Relaxed surfaces of HfZr2Cl6 (Cm)

Miller indices refer to the conventional cell with roughly a = 5.8 Å, b = 10.1 Å, c = 6.7 Å, beta = 106.9°. A slab's termination, or an adsorbate's site, needn't be the most stable one. Unless it was free, the lattice is the bulk crystal's, which may come from another functional.

A (001) slab (12 Cl, 2 Hf and 4 Zr atoms), relaxed in r2SCAN+rVV10 with the first 6 atoms held:
18
Lattice="5.834 0 0 -2.917 5.0523 0 0 0 24.8958" pbc="T T F"
Cl 3.916 0 10.925
Cl 0.958 1.661 10.927
Cl 3.875 3.391 10.927
Cl 1.973 0 13.969
Cl 4.848 1.661 13.969
Cl 1.931 3.392 13.969
Cl 3.915 0 7.498
Cl 0.958 1.66 7.498
Cl -1.959 3.392 7.498
Hf 5.833 0 9.214
Zr 2.916 1.685 9.213
Zr -0.001 3.368 9.213
Hf 3.889 0 15.681
Zr 0.973 1.683 15.682
Zr -1.944 3.369 15.682
Cl 1.972 0 17.399
Cl 4.848 1.66 17.397
Cl 1.931 3.392 17.397

A (010) slab (18 Cl, 3 Hf and 6 Zr atoms), relaxed in r2SCAN+rVV10:
27
Lattice="5.834 0 0 -1.9441 6.4686 0 0 0 28.4731" pbc="T T F"
Cl 3.926 1.668 7.378
Cl 1.96 4.785 7.389
Zr 3.799 6.454 7.796
Hf 0.95 6.466 9.105
Cl 1.047 1.761 9.208
Cl -0.898 4.696 9.227
Cl 3.861 1.711 10.827
Cl 1.918 4.765 10.837
Zr 0.003 0.004 10.871
Zr 2.907 0.007 12.546
Cl 0.95 1.722 12.58
Cl -0.994 4.761 12.585
Hf 5.824 0.009 14.237
Cl 3.908 1.721 14.237
Cl 1.965 4.763 14.237
Zr 2.907 0.007 15.927
Cl 0.95 1.722 15.893
Cl -0.994 4.761 15.889
Zr 0.003 0.004 17.602
Cl 3.861 1.711 17.646
Cl 1.918 4.765 17.636
Cl -0.898 4.696 19.246
Cl 1.047 1.761 19.265
Hf 0.95 6.466 19.368
Zr 3.799 6.454 20.677
Cl 3.926 1.668 21.095
Cl 1.96 4.785 21.084

A (011) slab (24 Cl, 4 Hf and 8 Zr atoms), relaxed in r2SCAN+rVV10 with the first 16 atoms held:
36
Lattice="5.834 0 0 -1.9441 11.9978 0 0 0 27.8491" pbc="T T F"
Zr 2.916 1.418 11.654
Cl -0.986 9.675 12.015
Cl 3.875 3.78 12.177
Hf 0 0 12.563
Cl 1.931 8.218 12.948
Cl 0.958 2.323 13.11
Zr 0.972 10.579 13.47
Cl -0.944 6.819 13.843
Cl 3.916 0.923 14.004
Zr 3.889 9.161 14.378
Cl 1.931 5.42 14.739
Cl -0.986 11.523 14.901
Hf 0.973 7.743 15.287
Cl 4.848 3.963 15.672
Cl 1.931 10.065 15.834
Zr 3.889 6.324 16.194
Cl 3.927 4.848 7.46
Cl 1.056 3.262 8.359
Zr -0.077 5.419 9.087
Cl 3.87 1.935 9.287
Hf 2.901 4.309 9.799
Cl 0.96 0.46 10.224
Cl 3.922 6.661 10.276
Zr 0.01 2.829 10.746
Cl 1.974 11.07 11.115
Cl 1.055 5.175 11.344
Cl 2.031 2.566 16.502
Cl -0.944 8.671 16.735
Zr 0.984 4.914 17.103
Cl 4.898 1.082 17.567
Cl 1.934 7.282 17.625
Hf 3.875 3.433 18.049
Cl 4.844 5.807 18.562
Zr 0.899 2.321 18.759
Cl 2.031 4.478 19.49
Cl 4.904 2.895 20.387

A (13-2) slab (30 Cl, 5 Hf and 10 Zr atoms), relaxed in r2SCAN+rVV10 with the first 18 atoms held:
45
Lattice="8.2653 0 0 2.0583 9.8929 0 0 0 26.4189" pbc="T T F"
Zr 4.118 2.584 11.66
Zr 4.804 5.882 11.66
Hf 5.49 9.179 11.66
Cl 1.865 1.308 11.924
Cl 2.532 4.635 11.891
Cl 3.247 7.95 11.923
Cl 6.616 2.088 12.196
Cl 7.291 5.341 12.197
Cl 7.959 8.666 12.164
Zr 5.49 0.578 13.992
Hf 6.177 3.876 13.992
Zr 6.863 7.174 13.992
Cl 5.277 9.224 14.222
Cl 3.933 2.647 14.255
Cl 4.61 5.897 14.255
Cl 7.977 0.037 14.529
Cl 8.646 3.362 14.495
Cl 9.36 6.678 14.528
Cl 4.417 9.402 7.535
Cl 3.04 2.838 7.554
Cl 3.713 6.079 7.553
Zr 2.043 1.291 9.344
Hf 2.737 4.591 9.349
Zr 3.417 7.895 9.344
Cl 8.075 0.04 9.51
Cl 8.789 3.362 9.502
Cl 9.463 6.601 9.504
Cl 5.188 4.082 9.83
Cl 4.514 0.758 9.864
Cl 5.897 7.398 9.863
Zr 7.547 1.865 16.301
Zr 8.183 5.175 16.336
Hf 8.92 8.476 16.29
Cl 5.304 0.587 16.63
Cl 5.929 3.911 16.563
Cl 6.66 7.264 16.611
Cl 3.25 7.966 16.977
Cl 1.911 1.3 17.06
Cl 2.358 4.645 17.274
Hf 0.836 2.93 18.545
Zr 1.665 6.884 18.558
Zr 2.385 9.771 18.607
Cl 7.948 5.159 19.096
Cl 0.392 1.675 20.581
Cl 9.654 8.345 20.551
